Crystal record: Pd3Pt3Ag2 (C2/m)

Pd3Pt3Ag2 was built from Pd3Ag (Cmmm; itself a constructed crystal) by replacing 50% of the Pd by Pt in an ordered pattern.

Structure relaxed by r2SCAN in a DFT program. Relaxed separately: the hybrid HSE06, PBEsol and the machine-learned potential PET-MAD-S 1.6.

Computing times, on virtual CPUs of a shared AMD EPYC server
Method | k-points | One run
r2SCAN | 10×10×10 | 2 min on 2 CPUs
PBEsol | 10×10×10 | 70 s on 2 CPUs
r2SCAN+D3(BJ)-ATM | 10×10×10 | 79 s on 2 CPUs
HSE06 | 8×8×8 | 87 s on 12 CPUs
PET-MAD-S 1.6 | n/a | under 1 s on 1 CPU
One run is the wall time to compute the 8-atom cell from scratch, at fixed geometry with those k-points, plus any analysis of its bands, orbitals and charges, which differs between methods.

HSE06 tends to make a metal's bands too wide and its moments too large, so a GGA is often nearer to measurement. The density of states is a broadened average over interpolated bands, and can be 20% or more from the value at the Fermi level itself.

The crystal is monoclinic, C2/m (No. 12), with a = 7.835 Å, b = 8.026 Å, c = 5.543 Å, β = 134.7°. Its sites are Pt 2a (0, 0, 0), 4e (1/4, 1/4, 0); Pd 2c (0, 0, 1/2), 4f (1/4, 1/4, 1/2); Ag 2d (0, 1/2, 1/2), 2b (0, 1/2, 0).

Property | Method and value
Formation energy (eV/atom) | r2SCAN gives −0.048, HSE06 gives −0.049, PBEsol gives −0.025, PET-MAD-S 1.6 gives −0.045
Volume per atom (Å³) | r2SCAN gives 15.49, HSE06 gives 15.48, PBEsol gives 15.12, PET-MAD-S 1.6 gives 15.54
Bulk modulus (GPa) | PBEsol gives 211, PET-MAD-S 1.6 gives 175
Density of states within 0.4 eV of E_F (states/eV per atom) | r2SCAN gives 0.90, HSE06 gives 0.67, PBEsol gives 0.99
Shear modulus (GPa) | PBEsol gives 68, PET-MAD-S 1.6 gives 52
Debye temperature from elasticity (K) | PBEsol gives 285, PET-MAD-S 1.6 gives 250

It has no band gap in r2SCAN, and the states at the Fermi level are mainly Pt d and Pd d. It has none in HSE06 either.

At 0 K, r2SCAN finds no imaginary vibration at the zone centre.